Relaxed surfaces of CuGaHg2S4 (I-42m)

Miller indices refer to the conventional cell with roughly a = 5.5 Å, c = 11.8 Å. A slab's termination, or an adsorbate's site, needn't be the most stable one. Unless it was free, the lattice is the bulk crystal's, which may come from another functional.

A (001) slab (3 Cu, 3 Ga, 6 Hg and 12 S atoms), relaxed in r2SCAN:
24
Lattice="5.542 0 0 0 5.542 0 0 0 31.3695" pbc="T T F"
Hg 0 2.771 8.253
S 3.864 1.214 8.614
S 1.678 4.328 8.614
Cu 0 0 9.814
Ga 2.771 2.771 9.965
S 1.344 1.403 11.168
S 4.198 4.139 11.168
Hg 2.771 0 12.765
Hg 0 2.771 12.864
S 4.145 1.367 14.459
S 1.397 4.175 14.459
Ga 0 0 15.685
Cu 2.771 2.771 15.685
S 1.397 1.367 16.91
S 4.145 4.175 16.91
Hg 0 2.771 18.506
Hg 2.771 0 18.605
S 4.198 1.403 20.202
S 1.344 4.139 20.202
Ga 2.771 2.771 21.405
Cu 0 0 21.555
S 1.678 1.214 22.756
S 3.864 4.328 22.756
Hg 0 2.771 23.116

A (001) slab (3 Cu, 3 Ga, 6 Hg and 12 S atoms), relaxed in r2SCAN with the first 12 atoms held:
24
Lattice="5.542 0 0 0 5.542 0 0 0 30.1436" pbc="T T F"
S 4.161 1.381 11.587
S 1.381 4.161 11.587
Ga 0 0 12.813
Cu 2.771 2.771 12.813
S 1.381 1.381 14.039
S 4.161 4.161 14.039
Hg 2.771 0 15.685
Hg 0 2.771 15.685
S 4.152 1.39 17.33
S 1.39 4.152 17.33
Cu 0 0 18.556
Ga 2.771 2.771 18.556
Ga 2.771 2.771 6.484
Cu 0 0 8.046
S 1.495 1.495 8.262
S 4.047 4.047 8.262
Hg 2.771 0 9.935
Hg 0 2.771 9.935
S 1.405 1.405 19.773
S 4.137 4.137 19.773
Hg 2.771 0 21.45
Hg 0 2.771 21.45
S 4.808 0.735 22.925
S 0.735 4.808 22.925

A (101) slab (6 Cu, 6 Ga, 12 Hg and 24 S atoms), relaxed in r2SCAN:
48
Lattice="5.542 0 0 0 12.7534 0 0 0 29.1142" pbc="T T F"
S 0.839 4.516 7.538
S 3.971 10.963 7.647
Cu 0.054 12.276 8.093
Hg 2.659 3.639 8.668
Hg 5.277 9.136 8.747
S 1.721 0.671 8.774
S 4.18 6.929 8.804
Ga 0.032 5.259 9.499
Ga 2.837 11.578 9.537
S 4.268 3.489 10.392
S 1.489 9.866 10.355
Hg 0.099 1.276 10.607
Hg 2.848 7.708 10.824
S 1.411 5.674 11.319
S 4.202 12.055 11.353
Cu 2.781 3.943 12.117
Cu 0.041 10.359 12.107
S 1.344 2.249 12.717
S 4.18 8.652 12.803
Hg 2.778 0.221 13.269
Hg 0.001 6.54 13.277
S 4.172 4.474 13.881
S 1.424 10.871 13.878
Ga 0.017 2.748 14.534
Ga 2.788 9.157 14.58
S 4.195 1.034 15.236
S 1.401 7.431 15.234
Hg 2.772 5.365 15.837
Hg 0.007 11.684 15.845
S 1.409 3.253 16.311
S 4.115 9.657 16.397
Cu 2.812 1.546 17.007
Cu 0.01 7.962 16.997
S 4.182 6.231 17.795
S 1.431 12.604 17.761
Hg 0.077 4.197 18.29
Hg 2.87 10.629 18.507
S 1.497 8.416 18.722
S 4.26 2.039 18.759
Ga 0.066 0.327 19.578
Ga 2.803 6.646 19.615
S 1.409 4.976 20.31
S 4.492 11.234 20.34
Hg 2.506 2.77 20.367
Hg 5.43 8.266 20.446
Cu 2.825 12.383 21.021
S 1.2 0.943 21.467
S 3.61 7.389 21.576

A (102) slab (6 Cu, 6 Ga, 12 Hg and 24 S atoms), relaxed in r2SCAN:
48
Lattice="5.542 0 0 0 15.9622 0 0 0 24.4073" pbc="T T F"
S 4.37 1.839 6.847
S 4.099 6.24 7.134
S 4.399 9.831 7.079
S 3.96 14.173 7.266
Hg 5.169 4.023 7.523
Hg 5.213 12.138 7.732
Cu 5.206 0.009 7.76
Ga 5.304 7.935 7.831
Hg 2.846 2.012 8.796
Cu 2.92 5.989 9.115
Hg 2.759 10.091 9.063
S 1.511 7.867 9.192
Ga 2.825 14.108 9.231
S 1.41 15.903 9.175
S 1.498 4.179 9.32
S 1.483 12.209 9.469
S 4.337 5.991 10.974
S 4.224 13.966 11.078
S 4.145 2.37 11.212
Ga 0.127 4.081 11.182
Hg 5.452 0.238 11.294
S 4.179 10.266 11.311
Cu 0.05 12.094 11.303
Hg 0.049 8.183 11.438
Hg 2.82 6.14 12.969
Cu 2.821 2.228 13.104
S 1.408 4.057 13.096
Hg 2.681 14.085 13.113
Ga 2.898 10.242 13.225
S 1.374 11.953 13.195
S 1.453 0.357 13.329
S 1.566 8.331 13.433
S 4.254 2.113 14.938
S 4.269 10.144 15.087
Ga 0.054 0.215 15.176
S 4.282 6.455 15.215
S 4.181 14.381 15.232
Hg 5.53 4.231 15.345
Cu 0.149 8.333 15.293
Hg 0.075 12.31 15.611
Ga 2.533 6.388 16.577
Cu 2.435 14.314 16.647
Hg 2.442 2.185 16.675
Hg 2.398 10.3 16.884
S 1.189 0.15 17.142
S 1.628 4.491 17.329
S 1.328 8.083 17.273
S 1.599 12.483 17.56
